Relaxed structures from a DFT study of interstitial H near the interface of HfO2 on Si(001)

They can include metastable forms and reference structures, such as a clean host or a free molecule. Learned potentials proposed many of the starting structures, and made any amorphous part.

A periodic cell (H5Hf39O90Si104, charge -1), relaxed in r2SCAN:
238
Lattice="10.8885 0 0 0 10.8885 0 -0.3885 -0.5417 31.6355" pbc="T T T"
O 1.403 9.405 0.143
O 6.598 9.692 0.073
O 1.24 4.198 0.315
Si 7.686 8.446 0.386
Si 0.199 10.497 0.387
Si 2.443 3.102 0.546
Si 5.53 10.859 0.569
Si 5.891 4.985 0.706
Si 0.031 5.244 0.683
Si 2.474 8.289 0.683
Si 7.53 3.211 0.785
Si 1.263 1.344 1.675
Si 9.395 9.492 1.717
Si 4.038 4.119 1.925
Si 6.735 6.829 1.876
Si 4.003 9.581 1.88
Si 6.671 1.417 2.001
Si 9.362 4.079 1.968
Si 1.22 6.806 1.972
Si 8.116 -0.004 3.18
Si 2.587 0.052 3.181
Si 10.773 2.632 3.165
Si 5.325 8.161 3.223
Si 10.691 8.178 3.223
Si 5.266 2.714 3.343
Si 2.647 5.469 3.268
Si 8.08 5.518 3.309
Si 1.24 4.048 4.536
Si 6.711 9.535 4.544
Si 1.203 9.559 4.541
Si 3.904 1.348 4.645
Si 9.427 1.334 4.592
Si 6.669 4.118 4.615
Si 3.959 6.838 4.628
Si 9.421 6.837 4.668
Si 5.32 -0.023 5.926
Si 8.038 2.713 5.927
Si 10.788 5.418 5.935
Si 2.554 8.188 5.931
Si 10.752 -0.014 5.965
Si 2.555 2.723 5.972
Si 5.3 5.457 5.983
Si 8.021 8.19 5.967
Si 1.2 1.36 7.32
Si 6.662 1.35 7.3
Si 3.926 4.082 7.331
Si 9.398 4.074 7.285
Si 1.226 6.794 7.315
Si 6.663 6.826 7.319
Si 3.938 9.521 7.287
Si 9.377 9.527 7.337
Si 2.575 -0.009 8.638
Si 8.032 5.441 8.631
Si 8 -0.011 8.691
Si 5.29 2.7 8.671
Si 10.727 2.718 8.669
Si 2.568 5.435 8.702
Si 10.725 8.14 8.676
Si 5.271 8.156 8.666
Si 3.898 1.336 10.027
Si 9.368 1.366 10.028
Si 6.668 4.095 9.986
Si 9.363 6.768 10.041
Si 1.222 9.516 9.996
Si 6.608 9.508 10.044
Si 1.187 4.061 10.056
Si 3.941 6.793 10.052
Si -0.133 -0.004 11.346
Si 5.221 -0.029 11.403
Si 2.541 2.682 11.411
Si 8.013 2.756 11.358
Si 5.304 5.403 11.385
Si 10.717 5.416 11.427
Si 7.943 8.093 11.378
Si 2.555 8.159 11.377
Si 6.572 1.437 12.64
Si 9.351 9.5 12.598
Si 3.931 4.043 12.735
Si 1.23 6.783 12.742
Si 1.182 1.325 12.805
Si 9.351 4.062 12.809
Si 6.612 6.729 12.822
Si 3.864 9.487 12.805
Si 7.97 0.042 13.813
Si 10.667 8.148 13.982
Si 5.253 2.699 14.144
Si 2.63 5.419 14.102
Si 2.512 -0.038 14.209
Si -0.149 2.719 14.179
Si 7.973 5.361 14.223
Si 5.191 8.074 14.152
Si 6.654 9.588 15.143
Si 9.213 1.312 15.312
Si 9.435 6.762 15.428
Si 1.284 4.097 15.508
Si 1.087 9.416 15.464
Si 3.932 1.305 15.561
Si 6.568 4.014 15.631
Si 3.896 6.715 15.661
Si 8.042 8.313 16.444
Si 10.258 10.573 16.576
Si 5.508 -0.032 16.732
Si 0.3 5.852 16.731
Si 1.95 7.604 16.678
Si 7.647 2.271 16.802
Si 2.861 2.952 16.882
Si 5.105 5.182 17.131
O 9.108 9.459 17.195
O 6.597 1.082 17.322
O 6.874 7.603 17.284
O 3.985 3.992 17.58
O 4.924 9.85 17.898
O 10.472 0.407 18.035
H 8.341 2.806 17.997
H 2.134 8.024 18.083
O 2.248 2.311 18.248
O -0.065 5.373 18.227
O 5.679 5.717 18.568
Hf 5.925 7.94 19.049
O 7.687 8.872 19.344
Hf 9.131 10.195 19.332
Hf 0.923 1.355 19.436
O 1.614 10.267 19.446
O 3.857 7.839 19.574
Hf 3.62 9.969 19.643
O 4.251 1.043 19.848
O 10.483 2.788 19.765
O 8.493 6.077 19.815
O 7.999 0.88 19.878
O 5.912 2.99 20.033
Hf 10.037 4.8 19.963
Hf 3.864 3.152 20.184
O 10.089 8.682 20.235
O 2.422 4.539 20.472
Hf 6.77 4.909 20.518
O 5.468 9.682 20.516
O 8.438 3.731 20.702
O 10.425 0.323 20.779
Hf 6.149 0.928 20.762
O 6.468 7.089 20.792
O 2.01 1.948 21.027
O 4.761 5.02 21.093
Hf 3.303 6.584 21.156
Hf 8.368 7.797 21.153
Hf 9.14 1.954 21.392
Hf 0.795 9.515 21.431
O 0.276 5.227 21.525
O 2.838 10.032 21.547
O 1.471 7.579 21.562
O 7.71 9.791 21.757
O 7.244 1.886 22.219
O 3.98 2.815 22.19
Hf 1.592 3.76 22.266
O 4.337 7.688 22.337
O 9.055 6.271 22.401
O 5.108 0.333 22.481
O 10.6 2.79 22.553
O 6.818 4.786 22.589
Hf 3.134 0.801 22.689
Hf 5.673 9.103 22.672
O 10.145 8.657 22.77
O 3.002 5.35 22.952
Hf 0.1 6.71 22.987
O 7.392 7.953 23.248
O 0.972 -0.307 23.258
Hf 4.927 4.392 23.302
O 9.17 0.769 23.396
O 1.978 2.214 23.642
Hf 8.612 9.705 23.648
O 0.804 5.012 24.047
Hf 7.756 5.988 24.032
Hf 0.162 1.475 24.127
O 6.727 10.465 24.185
O 3.289 -0.405 24.332
Hf 7.085 1.518 24.258
O 1.577 7.677 24.323
O 5.636 2.88 24.451
O 5.644 5.952 24.515
O 5.055 8.692 24.703
O 9.857 6.658 24.816
Hf 2.575 5.934 24.949
O 3.638 4.212 25.196
O 8.474 4.405 25.204
Hf 1.616 9.564 25.181
O 0.231 2.882 25.544
H 3.72 1.262 25.649
O 8.765 9.643 25.648
O 0.76 0.416 25.795
O 8.385 1.665 25.819
Hf 10.451 4.817 25.764
Hf 4.762 10.429 25.833
O 7.573 7.027 25.852
O 6.034 1.075 26.149
Hf 5.598 7.325 26.058
Hf 4.392 2.832 26.415
O 1.36 5.62 26.538
O 3.581 6.886 26.45
Hf 9.331 7.812 26.544
O 0.278 8.741 26.671
O 3.043 9.537 26.703
O 5.971 4.15 26.885
Hf 7.823 3.334 26.993
O 6.127 9.223 27.016
Hf 7.887 0.002 27.238
Hf 0.454 1.861 27.373
O 2.463 2.723 27.375
O 9.822 3.495 27.383
O 9.879 6.07 27.512
O 9.786 0.503 27.84
O 4.395 0.432 28.004
Hf 2.243 6.66 28.076
O 5.981 6.8 28.099
O 7.294 1.842 28.25
O 8.811 8.924 28.18
O 1.369 0.241 28.56
Hf -0.169 9.752 28.644
Hf 3.036 9.948 28.649
O 4.713 3.001 28.725
O 3.628 5.353 28.704
O 7.832 4.493 28.767
Hf 5.797 4.933 28.828
O 1.6 8.452 28.91
Hf 10.077 4.711 29.048
O 6.886 -0.384 29.095
O 0.5 3.006 29.13
Hf 6.353 8.546 29.126
Hf 2.477 3.647 29.155
O 1.162 5.404 29.21
Hf 5.63 1.228 29.3
O 4.412 8.707 29.402
O 7.468 7.445 30.482
O 10.189 10.213 30.518
O 2.778 2.454 30.736
O 5.399 4.832 30.777
O 4.726 0.304 30.892
H 7.377 2.272 30.972
O 9.792 5.17 30.968
H 2.728 7.05 31.17

A periodic cell (H5Hf39O90Si104, charge +1), relaxed in r2SCAN:
238
Lattice="10.8885 0 0 0 10.8885 0 -0.3885 -0.5417 31.6355" pbc="T T T"
O 1.322 9.351 0.141
O 1.228 4.194 0.223
Si 7.637 8.364 0.376
Si 0.145 10.471 0.405
Si 5.35 10.683 0.419
Si 2.378 3.055 0.574
Si 10.861 5.186 0.639
Si 7.432 3.174 0.72
Si 5.822 4.981 0.72
Si 2.379 8.215 0.673
Si 1.208 1.304 1.693
Si 9.317 9.464 1.692
Si 6.528 1.323 1.823
Si 9.307 4.007 1.912
Si 3.968 4.101 1.921
Si 6.697 6.788 1.901
Si 3.918 9.485 1.872
Si 1.129 6.743 1.959
Si 8.007 -0.026 3.102
Si 2.549 0.009 3.172
Si 10.712 2.593 3.158
Si 5.279 8.118 3.227
Si 10.625 8.146 3.199
Si 5.219 2.652 3.27
Si 2.579 5.44 3.264
Si 8.059 5.459 3.287
Si 9.344 1.29 4.545
Si 1.189 4.011 4.528
Si 1.156 9.516 4.517
Si 6.663 9.51 4.524
Si 3.876 1.311 4.62
Si 6.631 4.053 4.565
Si 3.908 6.796 4.619
Si 9.385 6.794 4.651
Si 5.291 -0.046 5.915
Si 10.699 -0.046 5.922
Si 2.527 2.689 5.947
Si 8.002 2.681 5.907
Si 5.271 5.407 5.944
Si 10.761 5.393 5.929
Si 2.519 8.163 5.918
Si 7.988 8.161 5.939
Si 1.165 1.324 7.285
Si 6.64 1.323 7.289
Si 3.905 4.047 7.308
Si 9.37 4.044 7.265
Si 1.206 6.768 7.306
Si 6.635 6.787 7.283
Si 3.912 9.495 7.27
Si 9.354 9.494 7.313
Si 2.554 -0.028 8.616
Si 10.715 2.696 8.644
Si 8.017 5.423 8.609
Si 5.259 8.129 8.638
Si 7.994 -0.032 8.672
Si 5.278 2.681 8.657
Si 2.563 5.414 8.683
Si 10.715 8.123 8.661
Si 3.89 1.316 10.006
Si 9.367 1.346 10.011
Si 1.185 4.039 10.03
Si 6.664 4.077 9.973
Si 9.358 6.749 10.02
Si 3.941 6.771 10.036
Si 1.219 9.496 9.987
Si 6.606 9.484 10.016
Si -0.123 -0.011 11.336
Si 8.024 2.746 11.344
Si 5.234 -0.041 11.375
Si 2.547 2.673 11.392
Si 5.313 5.393 11.376
Si 10.728 5.405 11.402
Si 2.572 8.147 11.364
Si 7.951 8.084 11.357
Si 6.588 1.422 12.624
Si 9.361 9.491 12.583
Si 3.944 4.027 12.723
Si 1.251 6.765 12.722
Si 1.2 1.321 12.794
Si 9.375 4.054 12.793
Si 6.633 6.724 12.805
Si 3.893 9.482 12.788
Si 7.999 0.045 13.808
Si 10.7 8.147 13.951
Si 5.276 2.687 14.132
Si 2.656 5.408 14.095
Si 5.234 8.082 14.14
Si 2.553 -0.031 14.19
Si -0.117 2.723 14.173
Si 8.007 5.366 14.203
Si 6.699 9.592 15.152
Si 9.249 1.317 15.309
Si 9.486 6.761 15.405
Si 1.133 9.418 15.424
Si 1.325 4.086 15.524
Si 3.969 1.297 15.574
Si 6.606 4.011 15.599
Si 3.935 6.723 15.635
Si 8.142 8.344 16.424
Si 10.348 10.602 16.557
Si 0.358 5.871 16.711
Si 2.001 7.623 16.658
Si 5.565 -0.021 16.751
Si 7.687 2.285 16.793
Si 2.928 2.962 16.904
Si 5.159 5.197 17.087
O 9.206 9.483 17.21
O 6.641 1.101 17.346
O 7.009 7.648 17.324
O 4.05 4.018 17.591
O 10.618 0.425 18.028
H 8.384 2.839 17.982
O 5.018 9.877 17.971
H 2.178 8.059 18.063
O 0.005 5.43 18.23
O 2.386 2.341 18.327
O 5.765 5.754 18.513
Hf 5.982 8.013 18.996
Hf 9.252 10.221 19.308
O 7.727 8.988 19.401
Hf 1.008 1.394 19.462
O 3.913 7.878 19.593
O 1.682 10.292 19.568
Hf 3.686 9.992 19.707
O 10.612 2.856 19.802
O 8.591 6.162 19.837
O 8.109 0.895 19.863
O 4.326 1.058 19.927
O 5.98 3.009 19.997
Hf 10.131 4.876 19.956
Hf 3.947 3.165 20.164
Hf 6.838 4.968 20.364
O 10.117 8.748 20.356
O 2.493 4.569 20.492
O 8.511 3.782 20.612
O 5.502 9.73 20.621
Hf 6.261 0.905 20.738
O 6.511 7.131 20.706
O 10.5 0.387 20.789
O 4.832 5.055 21.015
O 2.087 1.973 21.096
Hf 3.363 6.621 21.143
Hf 8.359 7.845 21.152
Hf 9.226 2.023 21.354
O 0.354 5.302 21.546
Hf 0.88 9.598 21.5
O 1.553 7.656 21.622
O 2.983 10.072 21.652
O 7.644 9.903 21.89
O 7.332 1.939 22.136
O 4.092 2.868 22.213
Hf 1.655 3.828 22.247
O 4.449 7.649 22.339
O 6.936 5.029 22.43
O 9.166 6.396 22.423
O 5.264 0.48 22.631
O -0.211 2.831 22.567
Hf 3.222 0.894 22.733
Hf 5.703 9.132 22.738
O 10.262 8.785 22.94
O 3.103 5.359 22.995
Hf 0.179 6.785 23.018
Hf 5.112 4.51 23.145
O 1.114 -0.164 23.248
O 7.406 7.968 23.234
O 9.223 0.791 23.426
O 2.087 2.334 23.73
Hf 8.638 9.764 23.713
Hf 7.849 6.031 24.002
Hf 0.215 1.509 24.104
Hf 6.82 1.496 24.053
O 0.885 5.057 24.067
O 6.15 3.29 24.293
O 1.699 7.708 24.396
O 6.661 10.352 24.433
O 3.308 -0.21 24.497
O 5.646 5.944 24.54
O 4.946 8.595 24.745
H 2.888 3.318 24.771
O 9.933 6.666 24.84
Hf 2.645 5.992 24.961
O 8.542 4.446 25.197
O 3.514 3.937 25.257
Hf 1.672 9.599 25.288
O 5.166 1.385 25.567
O 0.287 2.879 25.577
O 8.847 9.63 25.707
O 0.717 0.413 25.807
O 8.005 1.518 25.759
Hf 10.507 4.816 25.781
O 7.628 7.062 25.815
Hf 4.826 10.301 25.846
Hf 5.655 7.264 26.089
O 1.401 5.673 26.545
O 3.666 6.783 26.519
Hf 9.398 7.79 26.564
O 0.344 8.715 26.726
Hf 4.353 2.726 26.798
Hf 7.728 3.3 26.781
O 3.087 9.527 26.778
O 5.812 4.114 26.91
O 6.216 9.237 27.049
Hf 7.987 -0.121 27.294
O 9.704 3.381 27.332
Hf 0.413 1.83 27.406
O 2.417 2.676 27.529
O 9.852 5.999 27.491
O 4.443 0.521 27.919
O 9.787 0.487 27.887
O 7.027 1.708 27.981
Hf 2.291 6.652 28.141
O 6.091 6.739 28.098
O 8.872 8.89 28.214
O 1.4 0.221 28.555
O 7.768 4.344 28.701
O 3.591 5.256 28.748
Hf -0.085 9.715 28.713
Hf 3.127 9.967 28.791
O 4.756 2.951 28.91
Hf 5.8 4.906 28.891
Hf 9.948 4.636 29.017
O 1.659 8.487 28.989
O 0.382 2.99 29.144
O 6.933 -0.432 29.195
O 1.091 5.402 29.189
O 4.401 8.5 29.212
Hf 6.384 8.479 29.18
Hf 2.326 3.659 29.302
Hf 5.675 1.162 29.372
O 7.498 7.346 30.48
O 10.185 10.239 30.523
O 4.416 -0.051 30.634
O 2.722 2.362 30.762
O 5.381 4.931 30.811
H 7.236 2.295 30.86
O 9.718 5.108 30.924
H 2.64 6.999 31.147
O 6.082 8.999 31.552

A periodic cell (H5Hf39O90Si104, net moment 1 μB), relaxed in r2SCAN:
238
Lattice="10.8885 0 0 0 10.8885 0 -0.3885 -0.5417 31.6355" pbc="T T T"
O 1.299 9.379 0.177
O 1.169 4.185 0.314
Si 7.601 8.415 0.355
Si 0.119 10.499 0.391
Si 2.386 3.106 0.535
Si 5.333 10.757 0.452
Si 7.426 3.202 0.741
Si 5.803 4.992 0.722
Si 10.852 5.234 0.677
Si 2.365 8.248 0.687
Si 1.207 1.335 1.661
Si 9.295 9.489 1.688
Si 6.521 1.365 1.862
Si 3.956 4.119 1.936
Si 9.28 4.051 1.928
Si 6.674 6.818 1.883
Si 3.901 9.526 1.884
Si 1.131 6.777 1.991
Si 7.993 -0.008 3.114
Si 10.703 2.618 3.138
Si 2.515 0.035 3.171
Si 5.257 8.139 3.222
Si 10.598 8.173 3.205
Si 5.196 2.677 3.296
Si 2.571 5.457 3.281
Si 8.021 5.491 3.292
Si 9.337 1.314 4.539
Si 1.168 4.025 4.526
Si 1.129 9.539 4.521
Si 6.641 9.525 4.524
Si 3.847 1.324 4.624
Si 6.606 4.08 4.579
Si 3.896 6.818 4.626
Si 9.358 6.815 4.652
Si 5.263 -0.037 5.918
Si 10.674 -0.027 5.932
Si 7.982 2.695 5.907
Si 10.732 5.404 5.926
Si 2.493 8.177 5.92
Si 7.96 8.175 5.946
Si 2.498 2.702 5.952
Si 5.246 5.426 5.96
Si 1.142 1.336 7.29
Si 6.616 1.331 7.284
Si 3.876 4.057 7.31
Si 9.348 4.053 7.267
Si 1.179 6.774 7.301
Si 6.613 6.799 7.293
Si 3.887 9.502 7.273
Si 9.325 9.506 7.315
Si 2.526 -0.024 8.624
Si 7.99 5.426 8.618
Si 5.229 8.134 8.649
Si 7.959 -0.028 8.68
Si 5.248 2.684 8.658
Si 10.687 2.701 8.654
Si 2.529 5.416 8.689
Si 10.683 8.125 8.663
Si 3.864 1.317 10.008
Si 9.339 1.343 10.013
Si 1.156 4.038 10.039
Si 6.633 4.074 9.97
Si 9.33 6.75 10.025
Si 3.91 6.769 10.034
Si 1.185 9.496 9.982
Si 6.575 9.485 10.026
Si 10.73 -0.021 11.345
Si 7.987 2.737 11.348
Si 5.197 -0.047 11.395
Si 2.515 2.661 11.406
Si 5.28 5.386 11.38
Si 10.691 5.399 11.417
Si 2.531 8.141 11.364
Si 7.921 8.083 11.376
Si 6.563 1.408 12.631
Si 9.339 9.478 12.602
Si 3.92 4.012 12.72
Si 1.216 6.76 12.722
Si 1.167 1.3 12.8
Si 9.335 4.037 12.794
Si 6.6 6.712 12.807
Si 3.843 9.469 12.789
Si 7.978 0.035 13.846
Si 10.673 8.133 13.99
Si 5.249 2.668 14.146
Si 2.623 5.399 14.087
Si 5.183 8.065 14.144
Si 2.5 -0.065 14.217
Si -0.166 2.695 14.178
Si 7.965 5.346 14.215
Si 6.644 9.573 15.138
Si 9.231 1.293 15.357
Si 9.442 6.734 15.411
Si 1.279 4.071 15.476
Si 1.079 9.4 15.487
Si 3.937 1.266 15.555
Si 6.573 3.994 15.609
Si 3.891 6.7 15.631
Si 8.058 8.3 16.454
Si 0.321 5.832 16.73
Si 1.968 7.591 16.689
Si 10.259 10.544 16.655
Si 5.534 -0.055 16.776
Si 7.657 2.275 16.822
Si 2.86 2.93 16.875
Si 5.103 5.165 17.092
O 6.86 7.536 17.196
O 9.102 9.43 17.189
O 6.6 1.089 17.317
O 3.983 3.983 17.515
H 8.328 2.831 18.02
O 5.005 9.823 17.952
O 10.505 0.334 18.118
H 2.193 7.98 18.096
O 2.255 2.298 18.233
O -0.008 5.321 18.212
O 5.662 5.697 18.527
Hf 5.965 7.86 19.003
O 7.737 8.759 19.267
Hf 0.984 1.317 19.466
Hf 9.151 10.138 19.509
O 1.757 10.265 19.48
O 3.945 7.856 19.62
Hf 3.737 9.972 19.744
O 4.314 1.054 19.848
O 10.537 2.757 19.771
O 8.55 5.998 19.765
O 8.026 0.917 19.895
O 5.957 2.993 20.018
Hf 10.11 4.759 19.968
Hf 3.905 3.159 20.248
O 10.259 8.585 20.2
O 2.48 4.561 20.486
Hf 6.836 4.86 20.541
O 5.629 9.72 20.645
O 6.506 6.986 20.711
O 10.553 0.321 20.82
Hf 6.188 0.996 20.794
O 8.518 3.72 20.756
O 2.083 1.967 21.055
O 4.826 4.981 21.128
Hf 8.396 7.728 21.069
Hf 3.379 6.555 21.174
Hf 9.209 1.934 21.417
Hf 0.887 9.488 21.45
O 0.326 5.232 21.533
O 8.361 9.785 21.48
O 1.589 7.55 21.58
O 2.945 9.999 21.632
O 7.292 1.928 22.23
O 4.036 2.828 22.243
Hf 1.645 3.791 22.301
O 9.124 6.318 22.401
O 4.387 7.626 22.417
O 5.079 0.415 22.531
O -0.222 2.823 22.562
O 6.879 4.79 22.617
Hf 3.125 0.83 22.767
Hf 5.566 9.151 22.776
O 10.397 8.682 22.86
O 3.062 5.349 22.982
Hf 0.179 6.733 22.982
O 7.394 8.036 23.038
O 1.074 -0.197 23.268
O 9.255 0.816 23.401
Hf 4.995 4.389 23.358
Hf 8.748 9.714 23.531
O 2.034 2.295 23.71
O 6.931 10.449 23.75
Hf 7.806 6.058 24.005
O 0.862 5.065 24.08
Hf 0.202 1.546 24.161
Hf 7.141 1.471 24.251
O 1.661 7.742 24.349
O 3.306 -0.367 24.451
O 5.702 5.989 24.518
O 5.723 2.882 24.582
O 9.916 6.725 24.812
O 5.148 8.789 24.795
Hf 2.608 6.028 24.967
O 3.677 4.293 25.213
O 8.504 4.524 25.236
Hf 1.598 9.616 25.243
O 0.261 2.963 25.577
O 8.771 9.708 25.585
H 3.946 1.354 25.702
O 0.764 0.486 25.837
O 8.421 1.774 25.795
Hf 10.503 4.908 25.793
O 7.615 7.154 25.761
O 6.28 0.625 25.975
Hf 4.654 10.396 26.005
Hf 5.656 7.32 26.112
Hf 4.361 2.994 26.47
O 3.64 6.957 26.461
Hf 9.355 7.889 26.526
O 1.402 5.756 26.575
O 0.278 8.814 26.696
Hf 7.851 3.395 26.949
O 5.976 4.217 26.921
O 2.929 9.571 26.857
O 6.075 9.15 27.138
Hf 7.886 -0.021 27.216
Hf 0.436 1.93 27.403
O 2.473 2.81 27.399
O 9.831 3.571 27.399
O 9.864 6.142 27.513
O 9.767 0.599 27.852
O 4.411 0.435 28.009
O 7.132 1.842 28.105
Hf 2.351 6.803 28.135
O 6.085 6.771 28.109
O 8.822 9.008 28.145
O 1.36 0.33 28.614
O 3.671 5.393 28.685
Hf -0.177 9.831 28.655
O 4.717 3.031 28.776
O 7.85 4.462 28.808
Hf 5.849 4.939 28.884
Hf 3.013 10.028 28.853
O 1.543 8.561 29.009
O 0.511 3.108 29.147
Hf 10.107 4.8 29.05
O 6.852 -0.381 29.153
Hf 2.485 3.738 29.179
O 1.203 5.515 29.215
Hf 6.24 8.54 29.159
Hf 5.625 1.24 29.307
O 4.248 8.473 29.261
O 7.427 7.41 30.463
O 10.138 10.259 30.526
O 4.408 0.035 30.694
O 2.766 2.499 30.747
O 5.318 4.886 30.81
H 7.261 2.313 30.904
O 9.769 5.226 30.969
H 2.627 7.024 31.173
O 6.05 9.062 31.608

A periodic cell (H5Hf39O90Si104, net moment 1 μB), relaxed in r2SCAN:
238
Lattice="10.8885 0 0 0 10.8885 0 -0.3885 -0.5417 31.6355" pbc="T T T"
O 1.324 9.334 0.145
O 1.208 4.146 0.246
Si 7.628 8.351 0.379
Si 0.156 10.465 0.413
Si 5.341 10.674 0.425
Si 2.401 3.051 0.557
Si 7.435 3.158 0.73
Si 5.823 4.958 0.726
Si 10.873 5.17 0.653
Si 2.38 8.202 0.691
Si 1.229 1.296 1.692
Si 9.316 9.455 1.69
Si 6.524 1.311 1.83
Si 9.305 4.002 1.919
Si 3.97 4.09 1.933
Si 6.691 6.774 1.902
Si 3.918 9.476 1.888
Si 1.134 6.728 1.976
Si 8.006 -0.04 3.109
Si 2.549 -0.001 3.187
Si 10.721 2.586 3.156
Si 5.28 8.105 3.238
Si 10.621 8.134 3.206
Si 5.216 2.637 3.283
Si 2.584 5.426 3.281
Si 8.054 5.449 3.297
Si 9.349 1.282 4.549
Si 1.19 3.998 4.542
Si 1.153 9.505 4.529
Si 6.664 9.498 4.537
Si 3.874 1.299 4.638
Si 6.629 4.042 4.578
Si 3.91 6.786 4.636
Si 9.381 6.785 4.663
Si 5.291 -0.058 5.93
Si 10.696 -0.054 5.934
Si 8.005 2.67 5.916
Si 10.759 5.384 5.94
Si 2.518 8.152 5.931
Si 2.525 2.678 5.965
Si 5.272 5.397 5.961
Si 7.987 8.151 5.955
Si 1.161 1.313 7.303
Si 6.642 1.313 7.301
Si 3.904 4.038 7.327
Si 9.37 4.034 7.279
Si 1.205 6.758 7.32
Si 6.636 6.778 7.302
Si 3.911 9.484 7.286
Si 9.352 9.487 7.33
Si 2.552 -0.039 8.63
Si 8.02 5.414 8.623
Si 7.991 -0.04 8.686
Si 5.279 2.671 8.669
Si 10.712 2.687 8.659
Si 2.561 5.407 8.697
Si 5.257 8.119 8.654
Si 10.715 8.114 8.674
Si 3.888 1.307 10.02
Si 9.362 1.339 10.028
Si 1.182 4.033 10.047
Si 6.663 4.071 9.986
Si 9.36 6.741 10.038
Si 1.216 9.486 10.004
Si 6.602 9.478 10.032
Si 3.938 6.763 10.053
Si -0.128 -0.018 11.342
Si 5.229 -0.047 11.386
Si 2.546 2.664 11.399
Si 8.019 2.74 11.354
Si 5.311 5.384 11.384
Si 10.731 5.401 11.415
Si 2.568 8.135 11.378
Si 7.951 8.078 11.363
Si 6.579 1.419 12.635
Si 9.358 9.486 12.591
Si 3.947 4.013 12.73
Si 1.258 6.75 12.744
Si 1.196 1.313 12.8
Si 9.374 4.048 12.802
Si 6.633 6.717 12.809
Si 3.889 9.475 12.799
Si 7.995 0.04 13.792
Si 10.699 8.141 13.936
Si 5.27 2.678 14.132
Si 2.664 5.392 14.092
Si 5.232 8.072 14.139
Si 2.546 -0.037 14.189
Si -0.118 2.715 14.173
Si 8.004 5.362 14.199
Si 6.691 9.597 15.143
Si 9.236 1.312 15.299
Si 9.484 6.766 15.387
Si 1.118 9.415 15.415
Si 1.327 4.082 15.526
Si 3.961 1.291 15.577
Si 6.598 4.007 15.595
Si 3.936 6.707 15.634
Si 8.139 8.345 16.396
Si 10.337 10.601 16.537
Si 1.996 7.619 16.629
Si 5.564 -0.021 16.733
Si 0.354 5.879 16.675
Si 7.678 2.28 16.772
Si 2.926 2.959 16.902
Si 5.154 5.186 17.08
O 9.197 9.481 17.209
O 6.633 1.1 17.348
O 7.022 7.638 17.318
O 4.051 4.005 17.613
O 10.613 0.422 18.021
H 8.38 2.834 17.96
H 2.179 8.065 18.033
O 5.02 9.875 17.968
O -0.027 5.439 18.198
O 2.389 2.34 18.343
O 5.76 5.75 18.514
Hf 5.976 8 18.966
Hf 9.233 10.216 19.287
Hf 0.991 1.392 19.446
O 7.706 8.985 19.403
O 3.908 7.882 19.577
O 1.677 10.301 19.574
Hf 3.686 9.982 19.679
O 10.606 2.867 19.802
O 8.561 6.166 19.845
O 8.084 0.886 19.865
Hf 10.102 4.887 19.909
O 4.296 1.057 19.956
O 5.956 3.001 20.008
Hf 3.924 3.162 20.137
O 2.458 4.569 20.45
Hf 6.804 4.966 20.371
O 10.09 8.755 20.366
O 8.487 3.778 20.579
O 5.485 9.739 20.621
Hf 6.24 0.905 20.746
O 6.482 7.131 20.707
O 10.473 0.391 20.767
O 4.798 5.052 21.01
O 2.045 1.975 21.118
Hf 3.345 6.633 21.126
Hf 8.325 7.846 21.148
Hf 9.201 2.031 21.318
O 0.31 5.313 21.516
Hf 0.864 9.61 21.482
O 1.527 7.662 21.598
O 2.986 10.047 21.641
O 7.62 9.887 21.903
O 7.324 1.935 22.151
O 4.052 2.866 22.203
Hf 1.606 3.866 22.177
O 4.425 7.651 22.336
O 6.906 4.987 22.439
O 9.146 6.417 22.437
O 5.247 0.472 22.634
O -0.223 2.799 22.561
Hf 3.219 0.859 22.697
Hf 5.678 9.128 22.743
O 3.043 5.389 22.926
Hf 0.168 6.804 23.017
O 10.278 8.816 22.97
O 1.123 -0.066 23.165
Hf 5.045 4.507 23.158
O 7.383 7.959 23.249
O 9.171 0.761 23.457
Hf 8.602 9.718 23.735
O 2.084 2.36 23.767
O 0.861 5.052 24.039
Hf 7.827 6.002 24.005
Hf 0.109 1.466 24.099
Hf 6.823 1.489 24.078
O 6.048 3.254 24.313
O 1.686 7.716 24.372
O 6.644 10.36 24.443
O 3.293 -0.199 24.497
H 2.527 2.923 24.457
O 5.673 5.961 24.513
O 4.939 8.598 24.752
Hf 2.646 5.955 24.945
O 9.941 6.664 24.851
O 3.563 4.073 25.129
O 8.551 4.42 25.202
Hf 1.675 9.561 25.305
O 0.278 2.861 25.536
O 5.158 1.373 25.608
O 8.827 9.609 25.725
O 0.699 0.387 25.765
O 8.008 1.517 25.775
Hf 10.521 4.812 25.769
O 7.64 7.034 25.823
Hf 4.8 10.295 25.882
Hf 5.665 7.26 26.088
Hf 4.383 2.94 26.541
O 1.419 5.657 26.538
O 3.674 6.789 26.489
Hf 9.399 7.768 26.581
O 0.339 8.71 26.718
Hf 7.798 3.284 26.846
O 3.064 9.484 26.782
O 5.932 4.176 26.892
O 6.216 9.2 27.05
Hf 8.002 -0.142 27.329
O 9.779 3.381 27.34
Hf 0.469 1.814 27.377
O 2.486 2.663 27.403
O 9.887 5.988 27.508
O 4.485 0.346 27.943
O 9.815 0.488 27.874
O 7.083 1.695 28.023
Hf 2.348 6.656 28.129
O 6.12 6.725 28.102
O 8.896 8.891 28.228
O 1.429 0.208 28.535
O 7.83 4.318 28.737
O 3.67 5.257 28.684
Hf -0.075 9.711 28.716
O 4.744 2.941 28.787
Hf 3.128 9.929 28.828
Hf 5.86 4.89 28.894
Hf 10.069 4.621 29.028
O 1.637 8.459 28.988
O 0.497 2.963 29.107
O 6.926 -0.458 29.197
Hf 2.466 3.614 29.207
O 1.19 5.363 29.175
O 4.352 8.4 29.202
Hf 6.344 8.461 29.194
Hf 5.643 1.151 29.313
O 7.472 7.326 30.48
O 10.212 10.245 30.526
O 4.401 -0.087 30.623
O 2.773 2.391 30.749
O 5.369 4.864 30.8
H 7.235 2.283 30.872
O 9.774 5.11 30.916
H 2.644 6.985 31.165
O 6.065 8.982 31.547
